Relaxed crystal structures

NbZn2 (P63/mmc), relaxed in r2SCAN:
{"group": "P6_3/mmc", "cell": {"a": 5.018, "c": 16.219}, "sites": [["Nb", "4e", 0, 0, 0.0909], ["Nb", "4f", "1/3", "2/3", 0.1568], ["Zn", "4f", "1/3", "2/3", 0.6268], ["Zn", "6g", 0.5, 0, 0], ["Zn", "6h", 0.8393, 0.6786, 0.25]]}

Nb6Sn5 (Immm), relaxed in r2SCAN:
{"group": "Immm", "cell": {"a": 5.66, "b": 9.264, "c": 16.883}, "sites": [["Nb", "4e", 0.2404, 0, 0], ["Nb", "4i", 0, 0, 0.3456], ["Nb", "8k", 0.25, 0.25, 0.25], ["Nb", "8l", 0, 0.2709, 0.0841], ["Sn", "4f", 0.2556, 0.5, 0], ["Sn", "4i", 0, 0, 0.1675], ["Sn", "4j", 0.5, 0, 0.2949], ["Sn", "8l", 0, 0.307, 0.396]]}
